Relaxed structures from a DFT study of these cases:
- the added Cu atom (originally bonded to 3 Cu) carrying 1 CH3COO on Cu(111) with an adatom
- the reaction Cu(CH3COO)* + CH3COOH(g) → Cu(CH3COO)2* + 0.5 H2(g) at the added Cu atom (originally bonded to 3 Cu) on Cu(111) with an adatom
- the reaction Cu(CH3COO)2* → Cu(CH3COO)2(g) at the added Cu atom (originally bonded to 3 Cu) on Cu(111) with an adatom
- the reaction Cu* + 2 CH3COOH(g) → Cu(CH3COO)2(g) + H2(g) at the added Cu atom (originally bonded to 3 Cu) on Cu(111) with an adatom
- the etch reaction Cu(s) + 2 CH3COOH(g) → Cu(CH3COO)2(g) + H2(g) of bulk Cu (Fm-3m)
- the added Cu atom (originally bonded to 3 Cu) carrying 2 CH3COO on Cu(111) with an adatom

They can include metastable forms and reference structures, such as a clean host or a free molecule. Learned potentials proposed many of the starting structures, and made any amorphous part.

A slab (4 C, 76 Cu, 6 H and 4 O atoms), relaxed in r2SCAN+rVV10 with the first 25 atoms held:
90
Lattice="12.5875 0 0 6.2938 10.9011 0 0 0 25" pbc="T T F"
Cu 1.259 0.727 6
Cu 3.776 0.727 6
Cu 6.294 0.727 6
Cu 8.811 0.727 6
Cu 11.329 0.727 6
Cu 2.518 2.907 6
Cu 5.035 2.907 6
Cu 7.553 2.907 6
Cu 10.07 2.907 6
Cu 12.588 2.907 6
Cu 3.776 5.087 6
Cu 6.294 5.087 6
Cu 8.811 5.087 6
Cu 11.329 5.087 6
Cu 13.846 5.087 6
Cu 5.035 7.267 6
Cu 7.553 7.267 6
Cu 10.07 7.267 6
Cu 12.588 7.267 6
Cu 15.105 7.267 6
Cu 6.294 9.448 6
Cu 8.811 9.448 6
Cu 11.329 9.448 6
Cu 13.846 9.448 6
Cu 16.364 9.448 6
Cu 12.594 1.448 8.024
Cu 2.526 1.455 8.022
Cu 5.038 1.454 8.023
Cu 3.779 3.637 8.026
Cu 6.296 3.638 8.035
Cu 8.797 3.61 8.033
Cu 11.349 3.621 7.997
Cu 13.854 3.637 8.024
Cu 5.035 5.816 8.032
Cu 7.545 5.81 8.007
Cu 10.079 5.824 8.022
Cu 15.098 5.817 8.027
Cu 6.296 7.991 8.028
Cu 8.826 8.012 8.041
Cu 13.842 7.992 8.028
Cu 16.362 7.995 8.027
Cu 7.556 10.178 8.025
Cu 12.586 10.172 8.031
Cu 15.105 10.177 8.033
Cu 17.623 10.176 8.026
Cu 7.566 1.46 8.072
Cu 10.051 1.467 8.074
Cu 12.559 5.828 8.079
Cu 11.312 7.984 8.097
Cu 10.076 10.156 8.061
Cu 10.125 4.305 9.94
Cu 5.053 0.03 10.049
Cu 11.37 2.163 10.049
Cu 8.768 6.551 9.986
Cu 7.53 8.737 10.046
Cu 2.506 0.029 10.051
Cu 1.273 2.181 10.062
Cu 3.777 2.189 10.06
Cu 6.271 2.195 10.054
Cu 12.616 4.339 10.057
Cu 2.525 4.365 10.059
Cu 5.03 4.369 10.063
Cu 7.543 4.38 10.078
Cu 3.776 6.54 10.06
Cu 6.291 6.544 10.079
Cu 13.853 6.54 10.066
Cu 5.035 8.716 10.063
Cu 12.616 8.725 10.055
Cu 15.112 8.712 10.064
Cu 6.296 10.899 10.061
Cu 13.845 10.882 10.06
Cu 16.377 10.877 10.055
Cu 8.815 2.203 10.229
Cu 11.307 6.508 10.219
Cu 10.07 8.758 10.177
Cu 9.068 5.099 11.86
O 8.67 1.915 12.173
O 10.656 6.498 12.216
O 10.121 8.673 12.173
C 10.303 7.596 12.784
C 8.644 2.627 13.216
O 8.806 3.879 13.28
C 10.109 7.552 14.272
H 7.399 1.445 14.464
C 8.391 1.898 14.509
H 9.5 6.686 14.538
H 9.11 1.086 14.612
H 9.654 8.469 14.633
H 11.083 7.411 14.745
H 8.452 2.572 15.359

A slab (4 C, 76 Cu, 6 H and 4 O atoms), relaxed in r2SCAN+rVV10 with the first 25 atoms held:
90
Lattice="12.5875 0 0 6.2938 10.9011 0 0 0 25" pbc="T T F"
Cu 1.259 0.727 6
Cu 3.776 0.727 6
Cu 6.294 0.727 6
Cu 8.811 0.727 6
Cu 11.329 0.727 6
Cu 2.518 2.907 6
Cu 5.035 2.907 6
Cu 7.553 2.907 6
Cu 10.07 2.907 6
Cu 12.588 2.907 6
Cu 3.776 5.087 6
Cu 6.294 5.087 6
Cu 8.811 5.087 6
Cu 11.329 5.087 6
Cu 13.846 5.087 6
Cu 5.035 7.267 6
Cu 7.553 7.267 6
Cu 10.07 7.267 6
Cu 12.588 7.267 6
Cu 15.105 7.267 6
Cu 6.294 9.448 6
Cu 8.811 9.448 6
Cu 11.329 9.448 6
Cu 13.846 9.448 6
Cu 16.364 9.448 6
Cu 7.553 1.442 8.031
Cu 10.072 1.442 8.033
Cu 2.519 1.456 8.027
Cu 5.031 1.451 8.023
Cu 12.592 1.452 8.024
Cu 6.284 3.64 8.03
Cu 8.815 3.637 8.002
Cu 11.324 3.632 8.029
Cu 13.847 3.632 8.024
Cu 7.544 5.821 8.033
Cu 10.067 5.811 8.029
Cu 12.586 5.813 8.027
Cu 15.105 5.809 8.029
Cu 6.292 7.981 8.045
Cu 8.812 7.999 8.024
Cu 11.327 7.995 8.025
Cu 13.843 7.997 8.029
Cu 16.366 7.995 8.033
Cu 7.547 10.172 8.024
Cu 10.072 10.174 8.027
Cu 17.611 10.18 8.045
Cu 3.798 3.644 8.069
Cu 5.038 5.809 8.062
Cu 12.607 10.188 8.068
Cu 15.102 10.179 8.062
Cu 6.27 2.167 10.037
Cu 8.838 2.203 10.009
Cu 7.586 4.372 10.01
Cu 16.32 6.552 10.049
Cu 5.04 8.724 10.05
Cu 0.011 0.001 10.064
Cu 1.258 2.178 10.06
Cu 3.762 2.166 10.065
Cu 11.348 2.184 10.054
Cu 10.071 4.361 10.079
Cu 12.582 4.357 10.059
Cu 15.084 4.353 10.055
Cu 11.323 6.538 10.059
Cu 13.824 6.528 10.065
Cu 6.307 6.576 10.108
Cu 8.825 6.555 10.054
Cu 7.559 8.73 10.064
Cu 10.068 8.721 10.06
Cu 12.571 8.707 10.055
Cu 15.093 8.677 10.05
Cu 8.806 10.898 10.056
Cu 11.309 10.896 10.064
Cu 16.4 10.895 10.108
Cu 7.524 0.025 10.158
Cu 5.042 4.325 10.158
O 5.469 5.484 11.798
O 15.034 10.709 11.798
Cu 7.595 2.929 11.917
C 8.884 0.482 12.886
C 6.119 5.265 12.888
O 8.377 1.6 13.107
O 6.823 4.26 13.111
H 6.501 7.237 13.546
H 16.967 10.413 13.5
C 6.014 6.338 13.933
C 16.024 10.736 13.945
H 4.966 6.587 14.101
H 15.514 9.839 14.303
H 9.908 0.515 14.772
H 6.493 6.031 14.858

A slab (4 C, 76 Cu, 6 H and 4 O atoms), relaxed in r2SCAN+rVV10 with the first 25 atoms held:
90
Lattice="12.5875 0 0 6.2938 10.9011 0 0 0 25" pbc="T T F"
Cu 1.259 0.727 6
Cu 3.776 0.727 6
Cu 6.294 0.727 6
Cu 8.811 0.727 6
Cu 11.329 0.727 6
Cu 2.518 2.907 6
Cu 5.035 2.907 6
Cu 7.553 2.907 6
Cu 10.07 2.907 6
Cu 12.588 2.907 6
Cu 3.776 5.087 6
Cu 6.294 5.087 6
Cu 8.811 5.087 6
Cu 11.329 5.087 6
Cu 13.846 5.087 6
Cu 5.035 7.267 6
Cu 7.553 7.267 6
Cu 10.07 7.267 6
Cu 12.588 7.267 6
Cu 15.105 7.267 6
Cu 6.294 9.448 6
Cu 8.811 9.448 6
Cu 11.329 9.448 6
Cu 13.846 9.448 6
Cu 16.364 9.448 6
Cu 2.525 1.458 8.024
Cu 7.539 1.451 8.044
Cu 10.073 1.45 8.022
Cu 12.595 1.451 8.023
Cu 3.781 3.635 8.024
Cu 8.797 3.632 8.028
Cu 11.335 3.623 8.009
Cu 13.85 3.636 8.026
Cu 5.036 5.817 8.025
Cu 7.546 5.791 8.046
Cu 10.081 5.823 8.041
Cu 15.104 5.814 8.021
Cu 6.295 7.996 8.024
Cu 8.805 8.002 8.002
Cu 16.359 7.994 8.026
Cu 7.554 10.182 8.024
Cu 10.076 10.188 8.019
Cu 15.103 10.175 8.024
Cu 17.622 10.174 8.026
Cu 5.057 1.47 8.058
Cu 6.311 3.634 8.08
Cu 12.567 5.819 8.061
Cu 11.327 7.982 8.072
Cu 13.827 7.997 8.055
Cu 12.579 10.149 8.059
Cu 8.849 2.136 10.018
Cu 10.101 4.303 10.006
Cu 5.002 4.391 10.038
Cu 13.872 6.511 10.039
Cu 8.777 6.609 10.013
Cu 10.014 8.774 10.015
Cu 2.507 0.02 10.064
Cu 5.02 0.015 10.068
Cu 12.584 0.001 10.061
Cu 1.262 2.175 10.059
Cu 3.767 2.19 10.06
Cu 6.282 2.154 10.148
Cu 11.344 2.156 10.055
Cu 12.599 4.327 10.059
Cu 2.516 4.356 10.064
Cu 16.356 6.549 10.064
Cu 6.271 6.569 10.057
Cu 7.528 8.747 10.055
Cu 15.109 8.719 10.059
Cu 17.613 8.727 10.06
Cu 13.85 10.88 10.062
Cu 16.366 10.887 10.064
Cu 7.609 4.441 10.169
Cu 11.255 6.471 10.176
Cu 12.581 8.743 10.15
O 7.138 3.272 11.765
O 11.842 7.584 11.782
Cu 9.462 5.461 11.98
C 7.801 3.258 12.868
C 11.165 7.627 12.876
O 8.685 4.091 13.153
O 10.254 6.822 13.157
H 7.77 1.205 13.36
H 11.185 9.677 13.37
C 7.475 2.151 13.824
C 11.506 8.735 13.826
H 6.397 2.107 13.983
H 12.586 8.794 13.958
H 8.001 2.279 14.765
H 11.003 8.601 14.779

A slab (4 C, 76 Cu, 6 H and 4 O atoms), relaxed in r2SCAN+rVV10 with the first 25 atoms held:
90
Lattice="12.5875 0 0 6.2938 10.9011 0 0 0 25" pbc="T T F"
Cu 1.259 0.727 6
Cu 3.776 0.727 6
Cu 6.294 0.727 6
Cu 8.811 0.727 6
Cu 11.329 0.727 6
Cu 2.518 2.907 6
Cu 5.035 2.907 6
Cu 7.553 2.907 6
Cu 10.07 2.907 6
Cu 12.588 2.907 6
Cu 3.776 5.087 6
Cu 6.294 5.087 6
Cu 8.811 5.087 6
Cu 11.329 5.087 6
Cu 13.846 5.087 6
Cu 5.035 7.267 6
Cu 7.553 7.267 6
Cu 10.07 7.267 6
Cu 12.588 7.267 6
Cu 15.105 7.267 6
Cu 6.294 9.448 6
Cu 8.811 9.448 6
Cu 11.329 9.448 6
Cu 13.846 9.448 6
Cu 16.364 9.448 6
Cu 10.068 1.449 8.026
Cu 2.519 1.461 8.023
Cu 5.039 1.456 8.026
Cu 7.552 1.452 8.022
Cu 12.587 1.454 8.026
Cu 3.784 3.638 8.024
Cu 6.297 3.638 8.024
Cu 8.815 3.633 8.025
Cu 11.331 3.633 8.024
Cu 13.853 3.631 8.024
Cu 10.048 5.819 8.046
Cu 12.591 5.805 8.003
Cu 15.121 5.812 8.02
Cu 6.285 7.983 8.045
Cu 8.802 7.982 8.028
Cu 11.342 7.999 8.041
Cu 7.552 10.179 8.021
Cu 10.064 10.185 8.009
Cu 17.622 10.172 8.025
Cu 5.06 5.825 8.058
Cu 7.561 5.828 8.08
Cu 13.835 7.999 8.073
Cu 16.338 7.999 8.06
Cu 12.582 10.154 8.061
Cu 15.098 10.157 8.055
Cu 7.54 0.036 10.039
Cu 7.563 4.314 10.038
Cu 11.37 6.477 10.015
Cu 13.864 6.465 10.017
Cu 7.533 8.776 10.018
Cu 10.034 8.777 10.007
Cu 2.504 0.026 10.055
Cu 5.011 0.026 10.058
Cu 10.071 0.004 10.06
Cu 12.576 0.009 10.063
Cu 1.258 2.177 10.061
Cu 3.773 2.186 10.059
Cu 6.288 2.181 10.064
Cu 8.815 2.169 10.064
Cu 11.33 2.169 10.06
Cu 2.53 4.341 10.063
Cu 5.039 4.346 10.06
Cu 10.084 4.326 10.057
Cu 12.598 4.326 10.055
Cu 3.782 6.521 10.069
Cu 6.266 6.544 10.149
Cu 17.607 8.734 10.064
Cu 8.909 6.55 10.168
Cu 12.489 8.691 10.174
Cu 15.121 8.704 10.151
O 7.656 6.686 11.766
O 13.737 8.655 11.783
Cu 10.705 7.64 11.982
C 7.971 7.261 12.873
C 13.427 8.071 12.886
O 9.131 7.624 13.157
O 12.273 7.686 13.165
H 6.16 8.219 13.381
H 15.135 6.988 13.474
C 6.85 7.504 13.837
C 14.548 7.831 13.852
H 15.207 8.697 13.889
H 6.294 6.579 13.994
H 14.165 7.584 14.839
H 7.221 7.897 14.779

A molecule (4 C, 1 Cu, 6 H and 4 O atoms, net moment 1 μB), relaxed in r2SCAN+rVV10:
15
pbc="F F F"
Cu 0.008 0.021 -0.011
O 0.626 0.499 1.79
C 1.788 0.123 1.438
C 2.935 0.155 2.386
O 1.925 -0.305 0.248
H 3.868 0.302 1.847
H 2.787 0.928 3.136
H 2.986 -0.81 2.895
O -0.608 -0.455 -1.814
C -1.771 -0.082 -1.461
C -2.934 -0.163 -2.387
O -1.906 0.353 -0.273
H -3.492 0.772 -2.358
H -2.607 -0.387 -3.398
H -3.604 -0.951 -2.038
